Relaxed structures from a DFT study of a free-standing (011) film of 8 cation layers cut from polar orthorhombic (Pca21) ZrO2; polar axis c, with 3 × (O replaced by 2 F) on each face per 38 Å² cell

They can include metastable forms, forms that only their symmetry keeps from distorting, and reference structures, such as a clean host or a free molecule. Many lattices were held, and may come from another functional. Learned potentials proposed many of the starting structures, and made any amorphous part.

A film (12 F, 26 O and 16 Zr atoms), relaxed in r2SCAN+rVV10:
54
Lattice="5.2732 0 0 0 7.1749 0 0 0 30.8" pbc="T T F"
F 0.438 3.253 7.012
F 4.731 5.661 7.776
F 2.038 7.05 8.225
O 4.322 1.55 8.837
Zr 5.146 3.553 8.803
Zr 0.246 7.042 8.992
F 1.555 2.27 9.221
F 3.261 4.319 9.315
O 0.805 5.046 9.774
Zr 3.083 1.604 10.546
O 4.061 6.856 10.591
O 1.43 0.135 10.815
O 4.662 2.902 10.926
Zr 2.454 5.452 10.947
F 2.056 3.298 11.486
O 3.779 5.128 12.521
O 3.423 1.172 12.581
O 1.153 5.36 12.596
Zr 5.141 7.051 12.559
Zr 0.096 3.506 12.742
O 0.774 1.568 13.1
Zr 2.529 1.685 14.417
O 4.179 3.32 14.369
O 1.551 3.534 14.422
O 4.482 6.649 14.447
Zr 2.784 5.203 14.455
O 1.846 6.943 14.745
O 3.757 1.551 16.166
O 1.094 1.668 16.177
Zr 0.112 7.023 16.24
Zr 5.213 3.43 16.322
O 3.553 4.908 16.284
O 0.955 5.163 16.463
Zr 2.699 1.577 17.919
O 4.185 6.837 17.934
O 1.567 3.252 18.109
O 4.184 3.337 18.125
O 1.518 7.075 18.12
Zr 2.539 5.144 18.166
O 0.877 5.125 19.567
O 3.634 1.377 19.713
Zr 5.185 6.91 19.747
Zr 5.171 3.373 19.938
O 3.636 5.288 19.963
O 0.918 1.567 20.189
F 1.753 6.706 21.435
Zr 2.555 1.623 21.516
O 3.928 3.178 21.552
F 1.523 3.57 21.554
F 4.15 0.06 21.712
Zr 3.169 5.108 22.102
F 4.982 5.194 22.689
F 2.345 1.379 23.383
F 2.336 5.055 23.788

A film (12 F, 26 O and 16 Zr atoms), relaxed in r2SCAN+rVV10:
54
Lattice="5.2732 0 0 0 7.1749 0 0 0 30.8" pbc="T T F"
F 0.431 3.257 7.003
F 4.719 5.651 7.773
F 2.03 7.026 8.25
O 4.302 1.547 8.824
Zr 5.128 3.545 8.792
Zr 0.221 7.039 8.994
F 1.539 2.266 9.213
F 3.244 4.31 9.312
O 0.778 5.032 9.784
Zr 3.06 1.585 10.54
O 4.044 6.856 10.577
O 1.405 0.141 10.811
O 4.643 2.878 10.917
Zr 2.44 5.462 10.932
F 2.044 3.288 11.491
O 3.773 5.138 12.494
O 3.385 1.122 12.588
O 1.159 5.376 12.585
Zr 5.119 7.046 12.597
Zr 0.085 3.534 12.69
O 0.731 1.58 13.125
O 4.112 3.327 14.287
Zr 2.503 1.72 14.41
O 1.492 3.573 14.401
Zr 2.779 5.233 14.455
O 4.544 6.533 14.481
O 1.864 6.97 14.778
O 3.836 1.493 16.068
Zr 5.195 3.441 16.138
O 1.186 1.759 16.212
O 3.483 4.805 16.292
Zr 0.186 7.069 16.316
O 0.916 5.138 16.507
Zr 2.821 1.587 17.893
O 4.452 3.146 18.01
O 4.221 6.847 17.996
O 1.62 7.105 17.985
Zr 2.55 5.206 18.178
O 1.78 3.262 18.371
O 0.913 5.243 19.545
O 3.644 1.467 19.742
Zr 0.082 3.397 19.798
O 3.702 5.011 19.938
Zr 5.084 6.93 19.951
O 0.913 1.494 20.247
F 1.761 3.562 21.379
Zr 2.558 1.393 21.535
F 4.13 2.99 21.636
F 1.528 6.661 21.593
O 3.949 7.033 21.659
Zr 3.198 5.106 22.101
F 5.028 4.961 22.645
F 2.358 1.799 23.381
F 2.389 5.135 23.797

A film (12 F, 26 O and 16 Zr atoms), relaxed in r2SCAN+rVV10:
54
Lattice="5.2732 0 0 0 7.1749 0 0 0 31" pbc="T T F"
F 0.261 3.348 7.01
F 4.551 5.669 7.942
F 1.792 7.082 8.259
Zr 5.086 3.576 8.831
O 4.187 1.644 9.114
Zr 0.072 7.061 9.168
F 1.413 2.284 9.261
F 3.237 4.218 9.497
O 0.716 5.039 9.894
O 3.925 6.827 10.748
Zr 2.816 1.651 10.788
O 1.297 0.163 10.933
Zr 2.393 5.334 11.132
F 4.68 2.897 11.155
O 2.014 3.315 11.641
O 3.39 1.168 12.743
O 3.885 5.103 12.666
Zr 5.076 7.055 12.662
O 1.233 5.46 12.845
Zr 0.261 3.539 12.998
O 0.767 1.536 13.301
Zr 2.559 1.669 14.624
O 4.245 3.326 14.564
O 1.613 3.553 14.61
Zr 2.874 5.223 14.599
O 4.526 6.667 14.608
O 1.927 6.938 15.042
O 3.778 1.57 16.366
O 1.11 1.694 16.351
Zr 0.13 7.041 16.429
O 3.524 4.889 16.465
Zr 5.198 3.437 16.553
O 0.912 5.17 16.708
Zr 2.689 1.582 18.107
O 4.16 6.842 18.109
O 1.536 3.246 18.316
O 4.149 3.348 18.336
Zr 2.509 5.152 18.348
O 1.489 7.099 18.315
O 0.851 5.136 19.756
O 3.594 1.367 19.905
Zr 5.146 6.916 19.937
Zr 5.147 3.389 20.145
O 3.607 5.309 20.154
O 0.871 1.574 20.403
F 1.712 6.709 21.63
Zr 2.514 1.624 21.712
O 3.884 3.183 21.74
F 1.488 3.586 21.751
F 4.102 0.071 21.918
Zr 3.128 5.117 22.29
F 4.955 5.196 22.849
F 2.265 1.403 23.577
F 2.321 5.085 23.99

A film (12 F, 26 O and 16 Zr atoms), relaxed in r2SCAN+rVV10:
54
Lattice="5.2732 0 0 0 7.1749 0 0 0 31" pbc="T T F"
F 0.257 3.351 7.011
F 4.539 5.669 7.94
F 1.777 7.084 8.257
Zr 5.073 3.578 8.829
O 4.173 1.645 9.113
Zr 0.058 7.063 9.167
F 1.399 2.284 9.261
F 3.223 4.22 9.496
O 0.702 5.039 9.893
O 3.91 6.827 10.747
Zr 2.802 1.651 10.788
O 1.283 0.163 10.933
Zr 2.378 5.334 11.132
F 4.664 2.899 11.155
O 1.998 3.316 11.64
O 3.375 1.171 12.742
O 3.869 5.104 12.667
Zr 5.061 7.056 12.661
O 1.216 5.46 12.844
Zr 0.246 3.539 12.998
O 0.753 1.537 13.3
Zr 2.543 1.668 14.624
O 4.23 3.327 14.566
O 1.599 3.552 14.609
Zr 2.857 5.223 14.6
O 4.507 6.671 14.608
O 1.909 6.938 15.04
O 3.76 1.571 16.369
O 1.092 1.693 16.351
Zr 0.114 7.04 16.429
O 3.511 4.894 16.465
Zr 5.183 3.437 16.554
O 0.9 5.17 16.707
Zr 2.673 1.582 18.11
O 4.147 6.842 18.112
O 1.52 3.247 18.317
O 4.133 3.352 18.337
O 1.476 7.097 18.316
Zr 2.498 5.151 18.35
O 0.84 5.136 19.76
O 3.585 1.371 19.907
Zr 5.135 6.916 19.938
Zr 5.135 3.387 20.146
O 3.595 5.309 20.158
O 0.863 1.574 20.403
F 1.702 6.71 21.635
Zr 2.505 1.625 21.714
O 3.875 3.186 21.743
F 1.475 3.584 21.754
F 4.095 0.071 21.917
Zr 3.117 5.118 22.297
F 4.936 5.198 22.874
F 2.264 1.4 23.579
F 2.296 5.074 23.989

A film (12 F, 26 O and 16 Zr atoms), relaxed in r2SCAN+rVV10:
54
Lattice="5.2732 0 0 0 7.1749 0 0 0 31" pbc="T T F"
F 0.256 3.358 7.003
F 4.529 5.669 7.935
F 1.777 7.056 8.292
Zr 5.051 3.575 8.817
O 4.148 1.648 9.091
Zr 0.033 7.068 9.168
F 1.374 2.275 9.256
F 3.199 4.216 9.486
O 0.667 5.028 9.905
O 3.887 6.839 10.73
Zr 2.777 1.64 10.782
O 1.254 0.168 10.934
F 4.632 2.866 11.146
Zr 2.363 5.352 11.109
O 1.975 3.311 11.64
O 3.853 5.113 12.628
O 3.327 1.124 12.748
Zr 5.04 7.06 12.696
O 1.219 5.478 12.826
Zr 0.223 3.578 12.945
O 0.702 1.559 13.32
O 4.139 3.332 14.476
Zr 2.507 1.723 14.61
O 1.508 3.604 14.598
Zr 2.836 5.256 14.589
O 4.556 6.553 14.63
O 1.918 6.971 15.054
O 3.827 1.524 16.258
O 1.176 1.795 16.379
Zr 5.155 3.448 16.387
O 3.42 4.766 16.465
Zr 0.167 7.104 16.488
O 0.839 5.159 16.745
Zr 2.774 1.629 18.074
O 4.161 6.843 18.137
O 1.544 7.161 18.163
O 4.441 3.101 18.266
Zr 2.482 5.266 18.312
O 1.744 3.296 18.584
O 0.893 5.31 19.721
O 3.487 1.327 19.924
Zr 0.071 3.499 20.064
O 3.642 5.033 20.067
Zr 4.999 6.967 20.119
O 0.801 1.51 20.5
F 1.788 3.557 21.512
Zr 2.482 1.386 21.755
F 4.048 2.878 21.823
F 1.53 6.634 21.852
O 3.926 7.045 21.91
F 5.123 4.871 22.184
Zr 3.153 5.143 22.18
F 2.174 1.75 23.598
F 2.74 4.857 23.997

A film (12 F, 26 O and 16 Zr atoms), relaxed in r2SCAN+rVV10:
54
Lattice="5.2732 0 0 0 7.1749 0 0 0 30.8" pbc="T T F"
F 0.245 3.22 7.024
F 4.683 5.71 7.803
F 2 6.839 8.237
F 4.057 1.549 8.687
Zr 5.063 3.627 8.828
Zr 0.235 7.07 9.043
F 1.27 2.017 9.113
F 3.13 4.236 9.179
O 0.702 5.078 9.785
O 4.031 6.907 10.536
Zr 2.851 1.701 10.738
O 1.382 0.105 10.817
O 4.615 2.81 10.798
Zr 2.457 5.4 10.927
O 1.981 3.345 11.419
O 3.847 5.138 12.424
Zr 5.11 7.041 12.545
O 3.338 1.091 12.608
Zr 0.167 3.542 12.609
O 1.217 5.435 12.609
O 0.717 1.573 13.091
O 4.108 3.325 14.215
Zr 2.492 1.752 14.438
O 1.47 3.596 14.376
Zr 2.804 5.245 14.397
O 4.566 6.516 14.447
O 1.898 6.976 14.812
O 3.844 1.508 16.041
Zr 5.166 3.454 16.083
O 1.189 1.787 16.192
O 3.438 4.774 16.249
Zr 0.198 7.075 16.295
O 0.874 5.139 16.526
Zr 2.827 1.598 17.879
O 4.468 3.14 17.98
O 4.211 6.847 17.962
O 1.614 7.121 17.96
Zr 2.54 5.214 18.153
O 1.8 3.266 18.38
O 0.916 5.254 19.524
O 3.641 1.461 19.72
Zr 0.085 3.404 19.771
O 3.703 5.02 19.911
Zr 5.076 6.933 19.928
O 0.907 1.496 20.23
F 1.755 3.567 21.359
Zr 2.553 1.396 21.517
F 4.124 2.995 21.605
F 1.524 6.664 21.58
O 3.946 7.037 21.639
Zr 3.194 5.109 22.078
F 5.023 4.961 22.624
F 2.353 1.808 23.36
F 2.386 5.133 23.776

A film (12 F, 26 O and 16 Zr atoms), relaxed in r2SCAN+rVV10:
54
Lattice="5.2732 0 0 0 7.1749 0 0 0 30.8" pbc="T T F"
F 4.873 6.94 7.015
F 0.097 3.224 7.092
F 4.012 4.986 8.618
F 1.863 0.487 8.746
F 2.216 2.873 8.724
Zr 5.189 6.8 8.859
Zr 0.151 3.428 8.959
O 4.612 1.562 9.296
O 1.123 5.226 9.372
Zr 2.839 1.561 10.363
O 3.794 6.691 10.531
O 3.946 3.514 10.788
Zr 2.433 4.985 10.917
F 1.195 0.142 11.023
O 1.368 2.98 10.969
O 0.655 5.12 12.182
O 3.513 1.444 12.409
Zr 5.194 3.169 12.528
Zr 4.882 6.828 12.564
O 3.204 5.505 12.69
O 0.7 1.391 13.18
O 4.018 3.417 14.237
O 1.4 3.572 14.216
Zr 2.489 1.765 14.318
O 4.588 6.419 14.538
Zr 2.69 5.197 14.699
O 1.947 7.031 14.813
O 3.966 1.516 15.943
Zr 5.236 3.45 16.004
O 1.335 1.865 16.181
Zr 0.291 7.146 16.259
O 3.608 4.708 16.427
O 1.085 5.129 16.36
Zr 2.955 1.624 17.813
O 4.323 6.87 17.926
O 1.711 7.154 17.907
O 4.711 2.976 17.964
Zr 2.639 5.278 18.213
O 2.003 3.295 18.447
O 0.993 5.29 19.493
O 3.66 1.367 19.71
Zr 0.224 3.417 19.748
O 3.814 5.058 19.912
Zr 5.138 6.965 19.942
O 0.962 1.513 20.269
F 1.845 3.601 21.357
Zr 2.634 1.386 21.516
F 4.21 3.005 21.527
F 1.601 6.662 21.569
O 4.036 7.029 21.68
Zr 3.296 5.099 22.104
F 5.101 4.918 22.697
F 2.505 1.894 23.347
F 2.467 5.21 23.785
